Relaxed point defects in CrN2 (P63/mmc)

Each is one defect in a periodic cell, named by the atoms that it adds and removes. Nearby atoms may have rearranged, and its site needn't be the most stable one. Unless it was free, the lattice is the bulk crystal's, which may come from another functional.

One Cr vacancy (Cr35N72, charge -5, atomic moments summing to 0.9 μB), loosely relaxed in r2SCAN:
107
Lattice="-2.714 9.4015 0 6.785 -2.3504 7.32 6.785 -2.3504 -7.32" pbc="T T T"
N 4.071 6.984 -6.66
Cr 5.417 1.55 -5.494
Cr 4.065 3.899 -5.491
Cr 5.404 6.256 -5.493
N 5.375 0.025 -4.323
N 8.198 0.032 -4.327
N 4.066 2.341 -4.331
N 6.787 2.325 -4.338
N 2.715 4.696 -4.332
N 5.425 4.685 -4.333
N 4.071 6.984 -4.324
N 9.489 -2.348 -3.002
N 2.706 0.008 -2.987
N 5.407 0.01 -3.03
N 8.161 0.013 -3.032
N 4.067 2.347 -2.99
N 6.789 2.342 -2.998
N 2.714 4.697 -2.991
N 5.429 4.691 -2.991
N 8.146 4.703 -2.991
N 4.07 7.03 -3.032
N 1.363 7.058 -2.993
Cr 10.845 -1.559 -1.853
Cr 5.435 -1.561 -1.843
Cr 8.133 -1.561 -1.85
Cr 1.346 0.788 -1.817
Cr 4.059 0.787 -1.813
Cr 6.784 0.775 -1.847
Cr 9.505 0.79 -1.825
Cr 2.719 3.138 -1.84
Cr 5.435 3.128 -1.833
Cr 8.146 3.134 -1.834
Cr 1.36 5.485 -1.83
Cr 4.075 5.478 -1.821
Cr 6.789 5.487 -1.836
Cr 0.001 7.839 -1.83
N 6.785 -2.349 -0.68
N 9.491 -2.344 -0.68
N 2.704 0.003 -0.664
N 5.422 0.004 -0.677
N 8.141 0.002 -0.682
N 10.851 -0.003 -0.675
N 6.792 2.347 -0.677
N 9.501 2.347 -0.672
N 4.078 2.359 -0.67
N 0.001 4.692 -0.67
N 2.72 4.705 -0.67
N 5.439 4.702 -0.674
N 8.15 4.705 -0.67
N -1.356 7.041 -0.673
N 1.358 7.054 -0.674
N 12.191 -2.34 -0.636
N 1.374 2.362 -0.632
N 6.783 -2.344 0.664
N 9.496 -2.342 0.663
N 12.162 -2.321 0.656
N 2.689 0.009 0.677
N 5.42 0.005 0.668
N 8.134 0.004 0.663
N 10.85 -0.007 0.666
N 9.502 2.348 0.668
N 1.413 2.384 0.66
N 4.078 2.364 0.671
N 6.792 2.355 0.666
N 0.002 4.677 0.671
N 2.722 4.705 0.67
N 5.447 4.707 0.669
N 8.165 4.713 0.67
N -1.36 7.036 0.668
N 1.351 7.05 0.67
Cr 10.861 -3.118 1.828
Cr 4.061 -0.779 1.827
Cr 6.777 -0.778 1.827
Cr 9.48 -0.777 1.827
Cr 2.708 1.59 1.827
Cr 5.434 1.574 1.827
Cr 8.141 1.565 1.827
Cr 1.369 3.905 1.826
Cr 4.093 3.933 1.827
Cr 6.8 3.922 1.828
Cr 9.515 3.913 1.829
Cr -0.001 6.253 1.828
Cr 2.717 6.273 1.827
Cr 5.426 6.279 1.826
N 6.782 -2.346 2.988
N 9.494 -2.343 2.991
N 2.688 0.008 2.977
N 5.419 0.004 2.986
N 8.132 0.002 2.992
N 4.078 2.364 2.983
N 6.791 2.355 2.988
N 2.72 4.702 2.983
N 5.444 4.708 2.985
N 8.163 4.712 2.985
N 1.352 7.05 2.984
N 6.785 -2.35 4.333
N 5.422 0.005 4.331
N 8.14 0.003 4.337
N 6.79 2.35 4.331
N 4.079 2.36 4.324
N 2.721 4.705 4.324
N 5.439 4.703 4.328
Cr 5.436 -1.561 5.499
Cr 6.783 0.775 5.498
Cr 5.434 3.129 5.488
Cr 4.074 5.477 5.475
N 4.07 7.028 6.686

One N vacancy (Cr36N71, charge +1), loosely relaxed in r2SCAN:
107
Lattice="-2.714 9.4015 0 6.785 -2.3504 7.32 6.785 -2.3504 -7.32" pbc="T T T"
Cr 6.785 -0.771 -5.51
Cr 5.425 1.58 -5.494
Cr 4.071 3.94 -5.496
Cr 5.437 6.265 -5.512
N 4.068 7.051 -4.397
N 5.446 0.005 -4.329
N 8.123 0.003 -4.331
N 4.067 2.363 -4.33
N 6.784 2.354 -4.329
N 2.699 4.72 -4.328
N 5.438 4.719 -4.329
N 9.495 -2.355 -2.994
N 6.785 -2.35 -3.029
N 2.707 0 -2.986
N 5.435 0 -2.997
N 8.135 -0.001 -2.996
N 4.068 2.355 -2.992
N 6.783 2.355 -2.991
N 2.711 4.707 -2.998
N 5.431 4.712 -2.997
N 8.154 4.702 -2.984
N 1.36 7.047 -2.997
Cr 5.434 -1.571 -1.844
Cr 8.134 -1.57 -1.843
Cr 10.855 -1.567 -1.83
Cr 1.331 0.769 -1.794
Cr 4.069 0.783 -1.833
Cr 6.785 0.785 -1.831
Cr 9.499 0.782 -1.831
Cr 2.714 3.136 -1.831
Cr 5.424 3.139 -1.831
Cr 8.14 3.135 -1.83
Cr 1.354 5.481 -1.831
Cr 4.071 5.491 -1.844
Cr 6.787 5.482 -1.827
Cr 0.001 7.832 -1.835
N 6.786 -2.351 -0.676
N 9.497 -2.352 -0.671
N 12.211 -2.346 -0.668
N 2.717 -0.002 -0.67
N 5.428 -0.004 -0.674
N 8.139 -0.001 -0.672
N 10.854 0.003 -0.671
N 4.067 2.347 -0.67
N 6.778 2.348 -0.67
N 9.496 2.347 -0.667
N 1.361 2.354 -0.668
N -0.002 4.703 -0.67
N 2.714 4.703 -0.672
N 5.426 4.704 -0.67
N 8.138 4.7 -0.665
N -1.355 7.05 -0.669
N 1.361 7.048 -0.673
N 6.789 -2.351 0.665
N 9.505 -2.352 0.668
N 12.219 -2.334 0.666
N 2.721 -0.009 0.664
N 5.431 -0.002 0.665
N 8.142 -0.006 0.667
N 10.853 0.013 0.667
N 4.06 2.346 0.668
N 6.774 2.346 0.667
N 9.485 2.349 0.667
N 1.351 2.36 0.665
N 0 4.708 0.667
N 2.717 4.703 0.667
N 5.42 4.704 0.669
N 8.135 4.693 0.669
N 1.364 7.05 0.665
N -1.346 7.057 0.665
Cr 10.872 -3.138 1.825
Cr 4.078 -0.785 1.827
Cr 6.786 -0.787 1.832
Cr 9.5 -0.781 1.83
Cr 2.693 1.555 1.825
Cr 5.418 1.558 1.83
Cr 8.134 1.562 1.827
Cr 1.357 3.927 1.829
Cr 4.064 3.916 1.832
Cr 6.774 3.913 1.828
Cr 9.485 3.912 1.812
Cr 0.004 6.27 1.829
Cr 2.719 6.268 1.831
Cr 5.431 6.267 1.833
N 9.503 -2.352 2.995
N 2.703 -0.021 2.992
N 5.43 -0.006 2.999
N 8.142 -0.009 2.997
N 4.058 2.343 2.99
N 6.775 2.346 2.988
N 2.717 4.705 2.998
N 5.42 4.703 2.997
N 8.147 4.682 2.991
N 4.073 7.049 3.002
N 1.365 7.052 2.996
N 6.787 -2.35 4.344
N 5.434 -0.006 4.337
N 8.139 -0.01 4.334
N 6.781 2.347 4.326
N 4.068 2.35 4.328
N 2.716 4.709 4.338
N 5.422 4.71 4.335
Cr 5.455 -1.579 5.528
Cr 6.787 0.784 5.489
Cr 5.428 3.136 5.489
Cr 4.07 5.513 5.527
N 6.786 -2.349 6.759

One N vacancy (Cr36N71, charge -1, atomic moments summing to 1.8 μB), relaxed in r2SCAN:
107
Lattice="-2.714 9.4015 0 6.785 -2.3504 7.32 6.785 -2.3504 -7.32" pbc="T T T"
Cr 6.775 -0.746 -5.465
Cr 5.415 1.573 -5.491
Cr 4.058 3.93 -5.495
Cr 5.454 6.246 -5.466
N 6.805 -2.338 -4.379
N 5.416 0.009 -4.323
N 8.153 0.004 -4.325
N 6.782 2.346 -4.331
N 4.062 2.357 -4.332
N 2.704 4.723 -4.332
N 5.428 4.691 -4.323
N 6.789 -2.346 -3.015
N 9.509 -2.347 -2.988
N 2.703 -0.001 -2.984
N 5.42 0.006 -2.986
N 8.148 0.006 -2.987
N 6.782 2.349 -2.991
N 4.064 2.352 -2.992
N 2.713 4.708 -2.998
N 5.43 4.696 -2.987
N 8.147 4.698 -2.989
N 1.364 7.049 -2.998
Cr 5.432 -1.568 -1.837
Cr 8.142 -1.566 -1.837
Cr 10.858 -1.564 -1.829
Cr 1.322 0.762 -1.809
Cr 4.063 0.787 -1.828
Cr 6.783 0.785 -1.828
Cr 9.502 0.782 -1.83
Cr 2.712 3.132 -1.833
Cr 5.425 3.132 -1.828
Cr 8.138 3.132 -1.832
Cr 1.355 5.484 -1.831
Cr 4.071 5.491 -1.839
Cr 6.787 5.485 -1.831
Cr 0.001 7.835 -1.832
N 9.501 -2.352 -0.672
N 12.209 -2.356 -0.669
N 6.785 -2.349 -0.676
N 2.706 -0.003 -0.664
N 5.426 -0.001 -0.671
N 8.142 0.001 -0.67
N 10.855 0.003 -0.67
N 1.354 2.344 -0.664
N 6.783 2.35 -0.67
N 4.067 2.352 -0.67
N 9.498 2.35 -0.672
N -0.001 4.699 -0.669
N 2.714 4.702 -0.674
N 5.428 4.702 -0.672
N 8.142 4.701 -0.672
N 1.357 7.049 -0.671
N -1.362 7.051 -0.67
N 9.501 -2.352 0.669
N 12.214 -2.356 0.665
N 6.784 -2.35 0.664
N 2.708 -0.001 0.671
N 5.427 0 0.668
N 8.141 -0.002 0.67
N 10.851 0.009 0.669
N 1.352 2.344 0.67
N 4.07 2.353 0.669
N 6.782 2.35 0.668
N 9.491 2.352 0.663
N -0.002 4.699 0.67
N 2.714 4.702 0.666
N 5.426 4.704 0.668
N 8.141 4.698 0.663
N -1.363 7.06 0.663
N 1.355 7.051 0.669
Cr 10.854 -3.145 1.827
Cr 4.08 -0.783 1.832
Cr 6.785 -0.784 1.829
Cr 9.498 -0.785 1.831
Cr 2.721 1.572 1.829
Cr 5.43 1.567 1.83
Cr 8.135 1.566 1.829
Cr 1.361 3.922 1.831
Cr 4.073 3.923 1.831
Cr 6.781 3.915 1.828
Cr 9.51 3.926 1.8
Cr -0.003 6.258 1.83
Cr 2.714 6.266 1.828
Cr 5.428 6.269 1.828
N 9.494 -2.355 2.994
N 2.724 0.006 2.996
N 5.431 -0.002 2.995
N 8.139 -0.006 2.995
N 4.074 2.354 2.989
N 6.785 2.351 2.989
N 2.714 4.703 2.993
N 5.426 4.705 2.994
N 8.155 4.686 2.986
N 1.355 7.049 2.99
N 4.068 7.049 2.985
N 5.435 -0.004 4.336
N 8.137 -0.011 4.335
N 4.074 2.354 4.328
N 6.786 2.35 4.329
N 2.714 4.706 4.333
N 5.426 4.709 4.334
N 4.066 7.049 4.324
Cr 5.449 -1.586 5.503
Cr 6.786 0.782 5.491
Cr 5.428 3.135 5.489
Cr 4.064 5.512 5.503
N 4.042 7.034 6.683

One N vacancy (Cr36N71, charge -3, atomic moments summing to 1.8 μB), loosely relaxed in r2SCAN:
107
Lattice="-2.714 9.4015 0 6.785 -2.3504 7.32 6.785 -2.3504 -7.32" pbc="T T T"
Cr 6.783 -0.78 -5.465
Cr 5.423 1.566 -5.49
Cr 4.067 3.898 -5.495
Cr 5.43 6.264 -5.464
N 6.784 -2.35 -4.352
N 5.419 -0.002 -4.327
N 8.148 -0.002 -4.328
N 4.067 2.342 -4.33
N 6.784 2.343 -4.331
N 2.716 4.696 -4.326
N 5.422 4.694 -4.328
N 6.785 -2.349 -2.99
N 9.506 -2.346 -2.991
N 2.699 0.002 -2.985
N 5.42 0.004 -2.987
N 8.15 0.005 -2.988
N 4.067 2.346 -2.989
N 6.786 2.347 -2.99
N 2.712 4.693 -2.988
N 5.43 4.696 -2.989
N 8.149 4.703 -2.988
N 1.348 7.056 -2.988
Cr 5.425 -1.566 -1.834
Cr 8.141 -1.565 -1.835
Cr 10.858 -1.569 -1.834
Cr 1.321 0.766 -1.818
Cr 4.064 0.786 -1.83
Cr 6.786 0.784 -1.828
Cr 9.507 0.786 -1.831
Cr 2.716 3.129 -1.829
Cr 5.429 3.134 -1.831
Cr 8.144 3.136 -1.832
Cr 1.356 5.484 -1.828
Cr 4.07 5.484 -1.836
Cr 6.787 5.487 -1.83
Cr -0.005 7.837 -1.826
N 12.215 -2.361 -0.669
N 9.498 -2.349 -0.677
N 2.704 0.003 -0.666
N 5.426 0.002 -0.672
N 8.144 0.002 -0.674
N 10.856 -0.004 -0.676
N 1.355 2.341 -0.667
N 4.074 2.352 -0.674
N 6.788 2.352 -0.67
N 9.504 2.357 -0.667
N -0.003 4.697 -0.67
N 2.713 4.699 -0.672
N 5.428 4.702 -0.673
N 8.149 4.703 -0.667
N -1.366 7.056 -0.667
N 1.352 7.052 -0.669
N 4.069 7.051 -0.677
N 12.219 -2.369 0.665
N 6.782 -2.348 0.663
N 9.496 -2.349 0.664
N 2.695 0.004 0.668
N 5.427 0.004 0.668
N 8.143 0.005 0.666
N 10.855 -0.005 0.664
N 1.348 2.332 0.666
N 4.074 2.355 0.667
N 6.789 2.354 0.672
N 9.51 2.367 0.667
N -0.003 4.697 0.671
N 2.712 4.7 0.669
N 5.43 4.703 0.667
N 8.161 4.704 0.667
N -1.372 7.067 0.667
N 1.35 7.053 0.672
Cr 10.838 -3.125 1.826
Cr 4.076 -0.781 1.833
Cr 6.786 -0.781 1.824
Cr 9.492 -0.784 1.827
Cr 2.729 1.578 1.825
Cr 5.43 1.57 1.829
Cr 8.14 1.565 1.832
Cr 1.359 3.918 1.832
Cr 4.07 3.924 1.83
Cr 6.78 3.919 1.832
Cr -0.002 6.261 1.832
Cr 2.711 6.268 1.823
Cr 5.424 6.268 1.824
Cr 9.495 3.916 1.855
N 9.489 -2.349 2.992
N 2.716 0.006 2.99
N 5.431 0.001 2.991
N 8.139 -0.002 2.991
N 4.076 2.356 2.989
N 6.787 2.354 2.989
N 2.712 4.705 2.991
N 5.426 4.706 2.991
N 8.139 4.706 2.993
N 1.354 7.05 2.989
N 4.067 7.052 2.971
N 6.783 -2.349 4.306
N 5.435 -0.005 4.333
N 8.138 -0.008 4.333
N 4.076 2.354 4.33
N 6.785 2.352 4.331
N 2.72 4.709 4.334
N 5.422 4.711 4.334
Cr 5.459 -1.586 5.499
Cr 6.786 0.783 5.49
Cr 5.425 3.135 5.488
Cr 4.069 5.524 5.502
N 4.069 7.051 6.63

One N vacancy (Cr36N71, charge -2, atomic moments summing to 0.9 μB), loosely relaxed in r2SCAN:
107
Lattice="-2.714 9.4015 0 6.785 -2.3504 7.32 6.785 -2.3504 -7.32" pbc="T T T"
Cr 6.773 -0.756 -5.467
Cr 5.417 1.569 -5.49
Cr 4.067 3.916 -5.494
Cr 5.445 6.244 -5.467
N 6.787 -2.348 -4.368
N 5.415 0.005 -4.325
N 8.151 0.002 -4.327
N 4.065 2.349 -4.332
N 6.784 2.345 -4.33
N 2.71 4.694 -4.324
N 5.427 4.688 -4.325
N 6.788 -2.347 -3.006
N 9.507 -2.346 -2.99
N 2.705 0.001 -2.987
N 5.42 0.005 -2.987
N 8.15 0.005 -2.988
N 4.066 2.35 -2.991
N 6.785 2.349 -2.99
N 2.713 4.694 -2.988
N 5.43 4.694 -2.987
N 8.15 4.701 -2.987
N 1.35 7.056 -2.987
Cr 5.429 -1.567 -1.835
Cr 8.142 -1.567 -1.837
Cr 10.856 -1.563 -1.833
Cr 1.325 0.765 -1.824
Cr 4.067 0.787 -1.829
Cr 6.785 0.785 -1.828
Cr 9.503 0.785 -1.831
Cr 2.713 3.132 -1.828
Cr 5.427 3.131 -1.828
Cr 8.143 3.134 -1.829
Cr 1.354 5.483 -1.828
Cr 4.071 5.487 -1.837
Cr 6.787 5.486 -1.833
Cr -0.003 7.837 -1.827
N 6.785 -2.35 -0.676
N 9.501 -2.35 -0.675
N 12.208 -2.357 -0.672
N 2.705 0.002 -0.665
N 5.427 0.001 -0.671
N 8.143 0 -0.673
N 10.856 0.002 -0.673
N 1.354 2.341 -0.666
N 4.069 2.351 -0.67
N 6.787 2.351 -0.668
N 9.505 2.354 -0.668
N -0.002 4.697 -0.669
N 2.714 4.7 -0.671
N 5.428 4.702 -0.674
N 8.147 4.705 -0.668
N -1.365 7.05 -0.67
N 1.354 7.051 -0.67
N 9.5 -2.35 0.666
N 12.207 -2.358 0.662
N 6.783 -2.349 0.664
N 2.704 0 0.67
N 5.428 0.002 0.668
N 8.141 0 0.667
N 10.853 0.005 0.667
N 1.349 2.34 0.669
N 4.07 2.353 0.67
N 6.788 2.354 0.673
N 9.505 2.356 0.665
N -0.001 4.696 0.671
N 2.713 4.702 0.668
N 5.427 4.703 0.666
N 8.149 4.706 0.665
N -1.368 7.052 0.663
N 1.353 7.053 0.671
Cr 10.849 -3.132 1.826
Cr 4.08 -0.782 1.833
Cr 6.785 -0.781 1.826
Cr 9.494 -0.784 1.829
Cr 2.721 1.572 1.828
Cr 5.431 1.57 1.829
Cr 8.14 1.557 1.833
Cr 1.362 3.921 1.833
Cr 4.072 3.924 1.83
Cr 6.774 3.922 1.833
Cr 9.482 3.909 1.85
Cr -0.001 6.258 1.832
Cr 2.712 6.267 1.827
Cr 5.428 6.269 1.824
N 6.783 -2.35 2.974
N 9.493 -2.351 2.991
N 2.721 0.006 2.992
N 5.431 0.001 2.992
N 8.139 -0.004 2.994
N 4.074 2.355 2.987
N 6.787 2.353 2.988
N 2.714 4.705 2.993
N 5.424 4.706 2.993
N 8.133 4.705 2.995
N 1.356 7.05 2.991
N 6.784 -2.349 4.31
N 5.434 -0.003 4.333
N 8.138 -0.008 4.335
N 4.075 2.355 4.327
N 6.786 2.351 4.328
N 2.718 4.709 4.335
N 5.424 4.71 4.334
Cr 5.459 -1.583 5.495
Cr 6.785 0.783 5.489
Cr 5.428 3.133 5.487
Cr 4.07 5.521 5.496
N 6.786 -2.349 6.649

One interstitial Cr atom (Cr37N72, charge +2, atomic moments summing to 1.9 μB), loosely relaxed in r2SCAN:
109
Lattice="-2.714 9.4015 0 6.785 -2.3504 7.32 6.785 -2.3504 -7.32" pbc="T T T"
N 3.95 6.997 -6.648
Cr 6.744 -0.759 -5.459
Cr 5.423 1.572 -5.488
Cr 4.07 3.911 -5.488
Cr 5.436 6.219 -5.432
N 5.408 0.01 -4.318
N 8.144 0.013 -4.32
N 4.069 2.348 -4.331
N 6.779 2.356 -4.319
N 2.707 4.694 -4.331
N 5.426 4.672 -4.308
N 4.056 7.042 -4.321
N 9.5 -2.352 -2.973
N 6.782 -2.349 -2.987
N 2.693 0.015 -3.017
N 5.427 0.003 -2.987
N 8.14 0.002 -2.987
N 4.082 2.356 -2.996
N 6.782 2.352 -2.985
N 2.72 4.716 -2.998
N 5.426 4.693 -2.978
N 8.123 4.688 -2.987
N 1.355 7.05 -2.994
Cr 2.744 3.171 -1.85
Cr 5.429 -1.568 -1.831
Cr 8.14 -1.566 -1.831
Cr 10.85 -1.563 -1.825
Cr 4.094 0.792 -1.835
Cr 6.79 0.784 -1.829
Cr 9.493 0.777 -1.83
Cr 5.429 3.132 -1.824
Cr 8.137 3.128 -1.826
Cr 1.356 5.485 -1.832
Cr 4.072 5.491 -1.831
Cr 6.776 5.48 -1.824
Cr 0.004 7.811 -1.838
N 9.494 -2.351 -0.67
N 6.788 -2.35 -0.677
N 12.201 -2.342 -0.669
N 5.457 -0.003 -0.665
N 8.143 -0.003 -0.677
N 10.854 0.002 -0.668
N 6.782 2.349 -0.669
N 9.487 2.331 -0.669
N 4.075 2.352 -0.664
N 1.357 2.509 -0.701
N -0.011 4.72 -0.664
N 2.723 4.714 -0.671
N 5.423 4.699 -0.669
N 8.118 4.696 -0.664
N 1.371 7.03 -0.666
N -1.361 7.051 -0.664
N 2.933 -0.124 -0.621
Cr 1.439 0.739 0.033
N 9.497 -2.349 0.664
N 12.196 -2.338 0.668
N 2.922 -0.119 0.725
N 5.463 -0.004 0.669
N 8.148 0.004 0.654
N 10.855 0.002 0.667
N 9.493 2.339 0.666
N 4.09 2.356 0.675
N 6.782 2.356 0.666
N 1.346 2.484 0.676
N -0.009 4.716 0.672
N 2.723 4.707 0.664
N 5.426 4.701 0.665
N 8.12 4.7 0.671
N -1.359 7.037 0.675
N 1.375 7.024 0.67
N 4.075 7.049 0.656
Cr 10.851 -3.132 1.825
Cr 6.799 -0.78 1.813
Cr 9.502 -0.779 1.817
Cr 5.438 1.567 1.832
Cr 8.141 1.575 1.809
Cr 4.077 3.918 1.831
Cr 6.774 3.92 1.827
Cr 9.465 3.898 1.848
Cr -0.003 6.264 1.836
Cr 2.716 6.251 1.813
Cr 5.427 6.263 1.817
Cr 4.14 -0.826 1.884
Cr 2.761 1.584 1.886
Cr 1.355 3.954 1.851
N 8.146 0.036 2.942
N 4.048 7.034 2.941
N 9.503 -2.354 2.967
N 2.743 -0.017 3.018
N 5.457 0.001 2.999
N 4.101 2.361 3.011
N 6.786 2.358 2.984
N 2.717 4.7 2.992
N 5.426 4.703 2.987
N 8.127 4.701 2.992
N 1.366 7.021 3.001
N 5.418 0.018 4.329
N 8.149 0.076 4.268
N 4.075 2.355 4.342
N 6.776 2.369 4.318
N 2.703 4.686 4.325
N 5.425 4.694 4.323
N 4.005 7.01 4.266
Cr 8.034 -1.506 5.217
Cr 5.378 -1.558 5.469
Cr 6.755 0.824 5.47
Cr 5.427 3.141 5.493
Cr 4.052 5.441 5.47
N 3.935 6.974 6.617

One interstitial Cr atom (Cr37N72, charge +4), loosely relaxed in r2SCAN:
109
Lattice="-2.714 9.4015 0 6.785 -2.3504 7.32 6.785 -2.3504 -7.32" pbc="T T T"
N 3.83 6.915 -6.63
Cr 5.436 1.572 -5.493
Cr 4.067 3.909 -5.488
Cr 6.755 -0.733 -5.439
Cr 5.457 6.217 -5.437
N 5.398 0.005 -4.314
N 8.144 0.027 -4.318
N 4.078 2.348 -4.339
N 6.794 2.369 -4.318
N 2.699 4.677 -4.319
N 5.411 4.676 -4.305
N 4.052 7.043 -4.319
N 6.787 -2.346 -2.989
N 9.505 -2.345 -2.986
N 2.753 -0.016 -3.044
N 5.441 0.004 -2.99
N 8.149 0.007 -2.988
N 4.103 2.367 -3.01
N 6.796 2.357 -2.988
N 2.721 4.704 -2.99
N 5.43 4.701 -2.98
N 8.139 4.703 -2.994
N 1.352 7.041 -2.987
Cr 4.108 0.806 -1.851
Cr 2.754 3.154 -1.852
Cr 5.428 -1.568 -1.831
Cr 8.144 -1.562 -1.833
Cr 10.858 -1.565 -1.829
Cr 6.797 0.786 -1.831
Cr 9.501 0.78 -1.829
Cr 5.442 3.138 -1.829
Cr 8.144 3.133 -1.828
Cr 1.359 5.476 -1.83
Cr 4.072 5.493 -1.83
Cr 6.782 5.489 -1.829
Cr 0.005 7.812 -1.845
N 6.787 -2.347 -0.673
N 9.498 -2.348 -0.674
N 12.208 -2.345 -0.668
N 2.84 -0.041 -0.709
N 5.447 0.002 -0.671
N 8.146 -0.003 -0.675
N 10.861 -0.001 -0.668
N 6.79 2.348 -0.668
N 9.481 2.321 -0.663
N 4.095 2.361 -0.673
N 1.388 2.481 -0.711
N -0.002 4.71 -0.667
N 2.728 4.713 -0.667
N 5.426 4.706 -0.67
N 8.107 4.696 -0.663
N -1.355 7.045 -0.664
N 1.365 7.041 -0.668
Cr 1.229 0.712 0.116
N 6.789 -2.348 0.659
N 9.499 -2.35 0.657
N 12.196 -2.333 0.669
N 2.825 -0.012 0.666
N 5.448 -0.002 0.663
N 8.146 -0.003 0.655
N 10.862 0 0.664
N 6.78 2.35 0.665
N 9.475 2.32 0.669
N 4.107 2.37 0.662
N 1.402 2.455 0.665
N 0.001 4.719 0.668
N 2.724 4.718 0.668
N 5.423 4.704 0.663
N 8.099 4.692 0.668
N -1.356 7.03 0.672
N 1.369 7.042 0.667
Cr 10.851 -3.14 1.821
Cr 4.105 -0.801 1.849
Cr 6.792 -0.785 1.816
Cr 9.507 -0.783 1.812
Cr 5.431 1.567 1.827
Cr 8.133 1.559 1.818
Cr 4.076 3.921 1.829
Cr 6.765 3.914 1.83
Cr 1.356 3.957 1.85
Cr 0 6.277 1.831
Cr 2.722 6.268 1.824
Cr 5.427 6.264 1.817
Cr 2.786 1.609 1.857
Cr 9.429 3.875 1.881
N 9.508 -2.358 2.953
N 2.738 -0.01 3.004
N 5.44 -0.011 2.991
N 8.147 0.009 2.953
N 6.78 2.345 2.988
N 4.096 2.362 3.014
N 2.714 4.713 2.994
N 5.423 4.702 2.988
N 8.109 4.697 3.002
N 1.373 7.048 2.997
N 4.075 7.047 2.97
N 6.8 -2.343 4.301
N 5.424 0.01 4.322
N 8.154 0.036 4.275
N 4.079 2.354 4.339
N 6.782 2.355 4.32
N 2.713 4.698 4.325
N 5.429 4.689 4.321
Cr 8.21 -1.53 5.298
Cr 5.399 -1.558 5.475
Cr 6.773 0.8 5.471
Cr 5.432 3.134 5.493
Cr 4.065 5.452 5.476
N 3.828 6.911 6.671

One interstitial Cr atom (Cr37N72, charge +6), loosely relaxed in r2SCAN:
109
Lattice="-2.714 9.4015 0 6.785 -2.3504 7.32 6.785 -2.3504 -7.32" pbc="T T T"
N 3.951 6.988 -6.638
Cr 5.427 1.573 -5.475
Cr 4.067 3.918 -5.477
Cr 6.71 -0.743 -5.436
Cr 5.414 6.191 -5.428
N 5.4 0.016 -4.286
N 8.138 0.027 -4.298
N 4.069 2.35 -4.321
N 6.791 2.369 -4.296
N 2.694 4.691 -4.305
N 5.425 4.671 -4.279
N 4.043 7.035 -4.299
N 9.5 -2.352 -2.973
N 2.722 -0.009 -3.024
N 5.434 0.003 -2.968
N 8.142 0.004 -2.973
N 4.09 2.362 -2.994
N 6.793 2.358 -2.969
N 2.719 4.701 -2.979
N 5.432 4.697 -2.961
N 8.137 4.703 -2.978
N 1.356 7.032 -2.981
N 4.066 7.052 -2.974
Cr 5.427 -1.573 -1.814
Cr 8.141 -1.566 -1.816
Cr 10.85 -1.566 -1.813
Cr 4.096 0.801 -1.833
Cr 6.795 0.789 -1.811
Cr 9.497 0.78 -1.813
Cr 2.741 3.146 -1.834
Cr 5.437 3.133 -1.812
Cr 8.149 3.136 -1.812
Cr 1.356 5.472 -1.816
Cr 4.071 5.489 -1.81
Cr 6.784 5.486 -1.812
Cr 0.002 7.795 -1.838
N 9.495 -2.355 -0.655
N 12.199 -2.343 -0.654
N 2.868 -0.098 -0.689
N 5.449 -0.001 -0.655
N 8.142 -0.003 -0.656
N 10.854 0 -0.65
N 6.789 2.346 -0.651
N 9.493 2.334 -0.652
N 4.083 2.353 -0.654
N 1.351 2.512 -0.683
N 2.727 4.708 -0.652
N 5.425 4.699 -0.651
N 8.129 4.697 -0.652
N -1.356 7.038 -0.653
N 1.364 7.03 -0.651
N 4.069 7.048 -0.657
N -0.01 4.713 -0.649
Cr 1.397 0.787 0.197
N 9.501 -2.353 0.672
N 6.792 -2.348 0.67
N 12.179 -2.329 0.678
N 2.866 -0.095 0.679
N 5.455 -0.005 0.673
N 8.152 0.002 0.669
N 10.855 0.003 0.68
N 9.489 2.338 0.677
N 4.104 2.369 0.68
N 6.785 2.351 0.678
N 1.343 2.512 0.688
N -0.006 4.724 0.684
N 2.723 4.72 0.679
N 5.426 4.704 0.675
N 8.118 4.694 0.679
N -1.363 7.019 0.681
N 1.377 7.036 0.682
Cr 10.855 -3.143 1.837
Cr 6.795 -0.783 1.828
Cr 9.502 -0.785 1.83
Cr 5.428 1.564 1.839
Cr 8.138 1.563 1.835
Cr 4.072 3.917 1.843
Cr 6.773 3.911 1.839
Cr -0.004 6.272 1.849
Cr 2.721 6.263 1.835
Cr 5.428 6.262 1.829
Cr 4.123 -0.804 1.877
Cr 2.775 1.609 1.9
Cr 9.455 3.891 1.869
Cr 1.357 3.976 1.877
N 9.503 -2.362 2.974
N 2.738 -0.005 3.022
N 5.446 -0.013 3.01
N 8.145 0.006 2.976
N 6.781 2.343 3.002
N 4.102 2.362 3.039
N 2.715 4.717 3.016
N 5.425 4.699 2.998
N 8.123 4.68 3.012
N 1.371 7.046 3.014
N 4.073 7.044 2.976
N 5.418 0.014 4.334
N 8.141 0.005 4.296
N 6.779 2.354 4.331
N 2.716 4.698 4.344
N 5.429 4.68 4.327
N 4.06 7.044 4.295
N 4.071 2.35 4.353
Cr 8.141 -1.569 5.33
Cr 5.405 -1.551 5.486
Cr 6.758 0.797 5.484
Cr 5.428 3.129 5.507
Cr 4.077 5.455 5.486
N 3.948 6.983 6.631
